Relaxed structures: P4/mbm Nb3B2(111) on P212121 BaGeO3(001)

1 cell of Nb3B2(111) on 2 of BaGeO3(001), with [10-1] along [110]; the film is strained by +4.9% and +4.1% in the plane and −1.8% along its normal. The learned potential PET-MAD placed the film on the substrate, for up to three pairs of terminations. DFT then relaxed up to 6 Å on each side of the interface, with the rest of the substrate held and the rest of the film rigid, and the same atoms of each slab alone.

The interface (20 B, 12 Ba, 12 Ge, 30 Nb and 36 O atoms), relaxed in r2SCAN+rVV10:
110
Lattice="4.5937 5.7 0 -4.5937 5.7 0 0 0 44.8" pbc="T T F"
O -3.515 5.239 6.955
O 1.078 5.239 6.955
Ba -1.291 6.708 7.359
Ba 3.303 6.708 7.359
O 1.075 2.298 7.886
O 1.075 7.998 7.886
Ge 0.785 3.985 8.07
Ge 0.784 9.685 8.07
O -1.013 4.011 8.409
O -1.013 9.711 8.409
O -3.312 4.425 9.77
O 1.282 4.425 9.77
Ge -1.535 4.561 10.038
Ge 3.059 4.561 10.038
O -1.24 6.267 10.123
O 3.354 6.267 10.123
Ba 0.997 1.797 10.843
Ba 0.997 7.497 10.843
O -1.189 3.496 11.342
O -1.189 9.196 11.342
O -3.424 6.344 13.216
O 1.17 6.344 13.216
Ba -1.04 4.665 13.693
Ba 3.554 4.665 13.693
O 1.196 3.449 14.347
O 1.196 9.149 14.347
Ge -3.106 7.454 14.496
Ge 1.488 7.454 14.496
O -1.322 1.648 14.814
O -1.322 7.348 14.814
O -3.618 6.902 16.138
O 0.975 6.902 16.138
Ge -0.809 1.097 16.456
Ge -0.809 6.797 16.456
O -1.101 5.101 16.605
O 3.493 5.101 16.605
Ba 1.257 3.885 17.259
Ba 1.257 9.585 17.259
O -1.127 2.206 17.735
O -1.127 7.906 17.735
O -3.519 5.119 19.513
O 1.368 5.075 19.706
Ba -1.278 6.553 20.027
Ba 3.392 6.902 20.067
O -0.942 3.931 20.771
O 1.298 2.241 20.939
Ge 0.788 3.91 20.867
O 1.05 8.117 20.875
Ge 0.954 9.843 20.926
O -0.795 10.125 21.399
O -2.964 5.098 22.277
O 1.36 4.449 22.582
Ge 3.102 4.386 22.995
Ba 0.97 7.059 23.281
Ba 0.905 1.936 23.801
Ge -2.393 4.567 23.893
O 3.306 5.882 23.904
O -1.576 2.979 24.005
O -1.119 8.706 23.987
O -1.116 5.848 24.066
B -3.494 4.694 25.565
Nb 3.354 5.841 25.978
Nb -1.139 5.901 26.064
Nb -0.514 8.743 26.146
Nb -1.932 2.966 26.196
B 1.087 6.923 26.786
Nb 1.112 4.333 27.104
B 0.131 1.989 27.276
B -2.542 7.691 27.281
Nb -3.488 5.375 27.755
B 1.095 8.438 27.97
Nb -1.183 3.826 28.665
Nb -0.533 6.684 28.674
Nb 2.735 6.667 28.657
Nb -1.204 9.529 28.653
B 1.102 4.907 29.405
Nb 1.1 2.229 29.571
B -4.46 5.649 29.955
B -2.523 5.647 29.955
Nb 1.104 9.045 30.334
B 1.107 6.396 30.508
Nb -1.193 1.768 31.234
Nb -0.529 4.614 31.234
Nb 2.74 4.618 31.235
Nb -1.196 7.467 31.235
B 1.109 2.834 31.974
Nb -3.493 5.904 32.165
B -2.526 3.595 32.525
B 0.14 9.281 32.527
Nb 1.104 6.973 32.879
B 1.104 4.326 33.042
Nb -0.526 2.555 33.809
Nb -1.212 5.417 33.84
Nb 3.419 5.414 33.844
Nb -1.856 8.256 33.811
B -3.49 6.479 34.6
Nb 1.104 9.534 34.731
B 0.126 7.222 35.108
B 2.083 7.219 35.107
Nb 1.103 4.894 35.337
B 1.103 2.278 35.703
Nb -1.818 6.204 36.434
Nb 4.029 6.205 36.434
Nb -1.208 3.389 36.484
Nb -1.176 9.085 36.489
B 1.105 9.973 37.006
Nb 1.106 7.358 37.207
B 0.238 5.133 37.479
B 1.974 5.125 37.478
Nb 1.101 3.019 37.871

The strained slab of P4/mbm Nb3B2(111) alone (20 B and 30 Nb atoms), relaxed in r2SCAN+rVV10:
50
Lattice="4.5937 5.7 0 -4.5937 5.7 0 0 0 25.6" pbc="T T F"
B -3.434 4.651 6.668
Nb -1.24 5.875 7.179
Nb 3.554 5.877 7.179
Nb -1.905 3.078 7.32
Nb -0.372 8.78 7.322
B 1.16 6.946 7.85
Nb 1.16 4.342 8.173
B 0.209 2.03 8.412
B -2.486 7.73 8.41
Nb -3.435 5.456 8.874
B 1.159 8.475 9.063
Nb -1.122 3.847 9.744
Nb -0.473 6.676 9.727
Nb 2.791 6.677 9.727
Nb -1.154 9.547 9.745
B 1.159 4.921 10.49
Nb 1.159 2.252 10.683
B -4.407 5.67 11.062
B -2.464 5.67 11.061
Nb 1.159 9.071 11.43
B 1.159 6.404 11.596
Nb -1.138 1.784 12.326
Nb -0.474 4.63 12.326
Nb 2.795 4.634 12.327
Nb -1.141 7.483 12.327
B 1.164 2.849 13.066
Nb -3.438 5.92 13.257
B -2.471 3.611 13.617
B 0.196 9.297 13.619
Nb 1.16 6.989 13.971
B 1.159 4.342 14.134
Nb -0.471 2.571 14.901
Nb -1.157 5.433 14.932
Nb 3.474 5.43 14.936
Nb -1.801 8.272 14.903
B -3.435 6.495 15.691
Nb 1.159 9.55 15.822
B 0.181 7.238 16.2
B 2.139 7.235 16.199
Nb 1.158 4.91 16.429
B 1.158 2.294 16.795
Nb -1.762 6.22 17.526
Nb 4.085 6.221 17.526
Nb -1.153 3.405 17.576
Nb -1.121 9.101 17.581
B -3.434 4.289 18.098
Nb 1.161 7.374 18.299
B 0.293 5.149 18.571
B 2.029 5.141 18.57
Nb 1.156 3.035 18.963

The interface (20 B, 12 Ba, 12 Ge, 30 Nb and 36 O atoms), relaxed in r2SCAN+rVV10:
110
Lattice="4.5937 5.7 0 -4.5937 5.7 0 0 0 44.8" pbc="T T F"
O -3.515 5.239 6.995
O 1.078 5.239 6.995
Ba -1.291 6.708 7.398
Ba 3.303 6.708 7.398
O 1.075 2.298 7.926
O 1.075 7.998 7.926
Ge 0.785 3.985 8.109
Ge 0.784 9.685 8.109
O -1.013 4.011 8.448
O -1.013 9.711 8.448
O -3.312 4.425 9.81
O 1.282 4.425 9.81
Ge -1.535 4.561 10.078
Ge 3.059 4.561 10.078
O -1.24 6.267 10.162
O 3.354 6.267 10.162
Ba 0.997 1.797 10.882
Ba 0.997 7.497 10.882
O -1.189 3.496 11.382
O -1.189 9.196 11.382
O -3.424 6.344 13.256
O 1.17 6.344 13.256
Ba -1.04 4.665 13.732
Ba 3.554 4.665 13.732
O 1.196 3.449 14.387
O 1.196 9.149 14.387
Ge -3.106 7.454 14.536
Ge 1.488 7.454 14.536
O -1.322 1.648 14.853
O -1.322 7.348 14.853
O -3.618 6.902 16.178
O 0.975 6.902 16.178
Ge -0.809 1.097 16.495
Ge -0.809 6.797 16.495
O -1.101 5.101 16.644
O 3.493 5.101 16.644
Ba 1.257 3.885 17.298
Ba 1.257 9.585 17.298
O -1.127 2.206 17.775
O -1.127 7.906 17.775
O 1.134 4.965 19.715
O -3.55 4.941 19.777
Ba 3.333 6.602 20.05
Ba -1.183 6.585 20.064
O 1.165 2.132 20.508
O 1.139 7.823 20.669
Ge 0.828 3.764 20.907
Ge 0.834 9.472 21.02
O -0.928 3.732 21.324
O -0.898 9.375 21.555
O 1.307 4.148 22.619
O -3.145 4.275 22.66
O -1.078 6.151 22.75
O 3.233 6.194 22.737
Ge -1.349 4.457 22.932
Ge 3.026 4.507 22.999
Ba 1.01 1.363 23.27
Ba 0.997 7.424 23.69
O -0.916 3.48 24.319
O -1.305 9.461 24.555
Nb 0.964 3.852 25.75
B 1.013 1.405 25.999
Nb -1.236 2.382 26.429
Nb -1.357 8.1 26.442
Nb 4.015 5.288 26.534
Nb -1.998 5.316 26.594
B 1.021 9.2 27.159
Nb 1.013 6.541 27.424
B 0.01 4.225 27.778
B 2.011 4.23 27.772
Nb 1.005 1.939 28.243
B -3.596 4.997 28.323
Nb -1.281 6.048 29.047
Nb 3.298 6.049 29.044
Nb -1.976 3.192 29.06
Nb -0.607 8.896 29.055
B 1.011 7.118 29.797
Nb 1.011 4.472 29.996
B 0.022 2.167 30.387
B -2.604 7.867 30.384
Nb -3.589 5.559 30.736
B 1.008 8.615 30.909
Nb -1.289 3.987 31.647
Nb -0.625 6.833 31.647
Nb 2.644 6.837 31.648
Nb -1.292 9.685 31.648
B 1.013 5.052 32.387
Nb 1.005 2.423 32.578
B 0.045 0.1 32.94
B -2.622 5.814 32.938
Nb 1.008 9.193 33.296
B 1.008 6.541 33.457
Nb -1.285 1.924 34.249
Nb -0.62 4.77 34.239
Nb 2.639 4.77 34.241
Nb -1.295 7.626 34.248
B 1.01 2.975 34.991
Nb -3.585 6.065 35.125
B -2.604 3.761 35.51
B 0.029 9.462 35.513
Nb 1.009 7.066 35.771
B 1.006 4.429 36.087
Nb -0.72 2.688 36.816
Nb -1.858 8.388 36.816
Nb -1.271 5.646 36.94
Nb 3.289 5.648 36.946
B -3.584 6.48 37.413
Nb 1.011 9.71 37.598
B 0.152 7.6 37.843
B 1.868 7.593 37.845

The strained slab of P4/mbm Nb3B2(111) alone (20 B and 30 Nb atoms), relaxed in r2SCAN+rVV10:
50
Lattice="4.5937 5.7 0 -4.5937 5.7 0 0 0 25.6" pbc="T T F"
Nb 1.081 3.707 6.748
B 1.081 1.383 6.938
Nb -1.174 2.418 7.467
Nb -1.258 8.118 7.468
Nb -1.952 5.3 7.613
Nb 4.113 5.3 7.613
B 1.081 9.224 8.22
Nb 1.081 6.567 8.477
B 0.109 4.214 8.78
B 2.053 4.214 8.781
Nb 1.081 1.916 9.257
B -3.513 5.009 9.386
Nb -1.89 3.208 10.082
Nb -1.203 6.058 10.07
Nb 3.364 6.058 10.071
Nb -0.542 8.908 10.082
B 1.082 7.128 10.828
Nb 1.081 4.477 11.013
B 0.107 2.176 11.41
B -2.54 7.876 11.41
Nb -3.513 5.565 11.768
B 1.081 8.624 11.932
Nb -1.216 3.991 12.669
Nb -0.552 6.837 12.669
Nb 2.717 6.841 12.67
Nb -1.219 9.69 12.669
B 1.086 5.056 13.409
Nb 1.078 2.427 13.6
B -4.476 5.804 13.962
B -2.549 5.818 13.96
Nb 1.081 9.197 14.318
B 1.081 6.545 14.479
Nb -1.212 1.928 15.271
Nb -0.547 4.774 15.261
Nb 2.712 4.775 15.262
Nb -1.222 7.63 15.27
B 1.083 2.979 16.013
Nb -3.512 6.069 16.147
B -2.531 3.765 16.532
B 0.102 9.466 16.535
Nb 1.082 7.07 16.792
B 1.079 4.433 17.109
Nb -0.647 2.692 17.838
Nb -1.785 8.392 17.838
Nb -1.199 5.65 17.962
Nb 3.362 5.652 17.968
B -3.511 6.484 18.435
Nb 1.084 9.715 18.62
B 0.225 7.604 18.864
B 1.941 7.597 18.867

The interface (20 B, 12 Ba, 12 Ge, 30 Nb and 36 O atoms), relaxed in r2SCAN+rVV10:
110
Lattice="4.5937 5.7 0 -4.5937 5.7 0 0 0 44.8" pbc="T T F"
O -3.515 5.239 6.994
O 1.078 5.239 6.994
Ba -1.291 6.708 7.397
Ba 3.303 6.708 7.397
O 1.075 2.298 7.925
O 1.075 7.998 7.925
Ge 0.785 3.985 8.108
Ge 0.784 9.685 8.108
O -1.013 4.011 8.448
O -1.013 9.711 8.448
O -3.312 4.425 9.809
O 1.282 4.425 9.809
Ge -1.535 4.561 10.077
Ge 3.059 4.561 10.077
O -1.24 6.267 10.161
O 3.354 6.267 10.161
Ba 0.997 1.797 10.882
Ba 0.997 7.497 10.882
O -1.189 3.496 11.381
O -1.189 9.196 11.381
O -3.424 6.344 13.255
O 1.17 6.344 13.255
Ba -1.04 4.665 13.732
Ba 3.554 4.665 13.732
O 1.196 3.449 14.386
O 1.196 9.149 14.386
Ge -3.106 7.454 14.535
Ge 1.488 7.454 14.535
O -1.322 1.648 14.852
O -1.322 7.348 14.852
O -3.618 6.902 16.177
O 0.975 6.902 16.177
Ge -0.809 1.097 16.494
Ge -0.809 6.797 16.494
O -1.101 5.101 16.643
O 3.493 5.101 16.643
Ba 1.257 3.885 17.298
Ba 1.257 9.585 17.298
O -1.127 2.206 17.774
O -1.127 7.906 17.774
O -3.598 4.957 19.737
O 1.241 4.909 19.78
Ba -1.142 6.523 20.051
Ba 3.369 6.639 20.087
O 1.252 2.064 20.602
O 1.148 7.87 20.622
Ge 0.944 3.708 20.978
Ge 0.806 9.512 21.003
O -0.829 3.675 21.336
O -0.866 9.343 21.667
O -3.074 4.342 22.592
O 1.368 4.062 22.718
O -1.012 6.113 22.693
O 3.301 6.162 22.754
Ge -1.276 4.425 22.921
Ge 3.063 4.501 23.134
Ba -3.528 7.013 23.354
Ba 1.008 7.528 23.5
O -0.958 3.364 24.285
O -1.009 9.425 24.621
B 1.621 5.993 25.735
B -0.138 6.116 25.747
Nb 0.653 3.98 25.852
B 0.829 1.386 26.188
Nb -1.492 8.094 26.504
Nb -1.516 2.354 26.568
Nb 3.735 5.262 26.606
Nb -2.122 5.321 26.742
B 0.845 9.249 27.399
Nb 0.813 6.649 27.712
B -0.178 4.212 27.98
B 1.797 4.212 27.951
Nb 0.797 1.943 28.393
B -3.807 5.008 28.504
Nb 3.107 6.063 29.249
Nb -0.826 8.927 29.232
Nb -2.161 3.214 29.257
Nb -1.498 6.069 29.265
B 0.806 7.159 30.051
Nb 0.811 4.502 30.185
B -0.183 2.193 30.568
B -2.808 7.899 30.564
Nb -3.788 5.574 30.916
B 0.799 8.645 31.108
Nb -1.493 4.017 31.847
Nb 3.098 4.015 31.847
Nb -0.829 6.863 31.847
Nb 2.44 6.866 31.848
B 0.809 5.082 32.587
Nb 0.803 2.445 32.76
B -2.822 5.823 33.116
B 4.431 5.824 33.117
Nb 0.804 9.213 33.496
B 0.805 6.581 33.705
Nb -1.498 1.944 34.448
Nb -0.821 4.792 34.435
Nb 2.434 4.792 34.436
Nb -1.488 7.644 34.445
B 0.806 3.005 35.131
Nb -3.789 6.079 35.279
B -2.823 3.775 35.734
B -0.159 9.477 35.734
Nb 0.806 7.169 36.041
B 0.804 4.453 36.293
Nb -0.757 2.7 36.906
Nb -2.224 8.399 36.906
Nb -1.565 5.561 37.062
Nb 3.175 5.559 37.062
B -3.786 6.58 37.587
Nb 0.807 9.949 37.781

The strained slab of P4/mbm Nb3B2(111) alone (20 B and 30 Nb atoms), relaxed in r2SCAN+rVV10:
50
Lattice="4.5937 5.7 0 -4.5937 5.7 0 0 0 25.6" pbc="T T F"
B 0.036 6.02 6.74
B 1.758 6.02 6.74
Nb 0.898 3.91 6.997
B 0.898 1.421 7.211
Nb -1.461 2.304 7.66
Nb -1.337 8.003 7.659
Nb -1.994 5.269 7.779
Nb 3.789 5.269 7.779
B 0.897 9.235 8.481
Nb 0.897 6.621 8.786
B -0.076 4.202 9.072
B 1.871 4.202 9.072
Nb 0.897 1.907 9.477
B -3.696 4.985 9.585
Nb -2.065 3.202 10.334
Nb -1.399 6.046 10.337
Nb 3.194 6.046 10.338
Nb -0.735 8.902 10.334
B 0.898 7.129 11.134
Nb 0.898 4.486 11.283
B -0.08 2.175 11.65
B -2.719 7.875 11.65
Nb -3.694 5.556 12.002
B 0.892 8.626 12.194
Nb -1.399 3.998 12.933
Nb 3.192 3.997 12.934
Nb -0.735 6.844 12.933
Nb 2.534 6.848 12.934
B 0.902 5.064 13.673
Nb 0.897 2.426 13.847
B -0.069 0.105 14.204
B -2.728 5.804 14.202
Nb 0.897 9.194 14.582
B 0.898 6.562 14.791
Nb -1.405 1.925 15.534
Nb -0.727 4.773 15.522
Nb 2.527 4.774 15.523
Nb -1.394 7.625 15.532
B 0.9 2.986 16.217
Nb -3.695 6.06 16.365
B -2.729 3.756 16.821
B -0.065 9.458 16.821
Nb 0.9 7.15 17.127
B 0.898 4.435 17.38
Nb -0.664 2.681 17.992
Nb -2.13 8.381 17.992
Nb -1.472 5.543 18.148
Nb 3.269 5.54 18.148
B -3.692 6.561 18.674
Nb 0.901 9.93 18.867
